Relaxed surfaces of OGeSr3 (Pnma)

Miller indices refer to the conventional cell with roughly a = 7.2 Å, b = 10.2 Å, c = 7.2 Å. A slab's termination, or an adsorbate's site, needn't be the most stable one. Unless it was free, the lattice is the bulk crystal's, which may come from another functional.

A (010) slab (8 Ge, 8 O and 24 Sr atoms), relaxed in r2SCAN with the first 20 atoms held:
40
Lattice="7.1357 0 0 0 7.1478 0 0 0 33.3985" pbc="T T F"
Sr 5.147 1.989 12.754
Sr 5.556 5.563 12.754
O 3.568 0 13.063
O 0 3.574 13.063
Sr 1.579 1.584 13.371
Sr 1.988 5.158 13.371
Sr 3.987 0.06 15.59
Ge 3.532 3.418 15.59
Sr 6.716 3.634 15.59
Ge 0.036 6.992 15.59
Sr 1.579 1.584 17.809
Sr 1.988 5.158 17.809
O 3.568 0 18.117
O 0 3.574 18.117
Sr 5.147 1.989 18.425
Sr 5.556 5.563 18.425
Ge 7.099 0.156 20.644
Sr 0.419 3.514 20.644
Ge 3.604 3.729 20.644
Sr 3.148 7.088 20.644
Sr 1.705 1.719 7.661
Sr 1.862 5.293 7.661
O 3.496 0.018 8.128
O 0.072 3.592 8.128
Sr 5.277 1.866 8.258
Sr 5.427 5.44 8.258
Ge 7.076 0.107 10.453
Sr 0.422 3.539 10.532
Ge 3.627 3.68 10.453
Sr 3.146 7.113 10.532
Sr 5.32 1.844 22.98
Sr 5.384 5.417 22.98
O 3.546 0.028 23.193
O 0.022 3.602 23.193
Sr 1.769 1.797 23.393
Sr 1.799 5.371 23.393
Ge 7.061 0.026 25.284
Ge 3.642 3.6 25.284
Sr 3.789 0.025 25.814
Sr 6.914 3.599 25.814
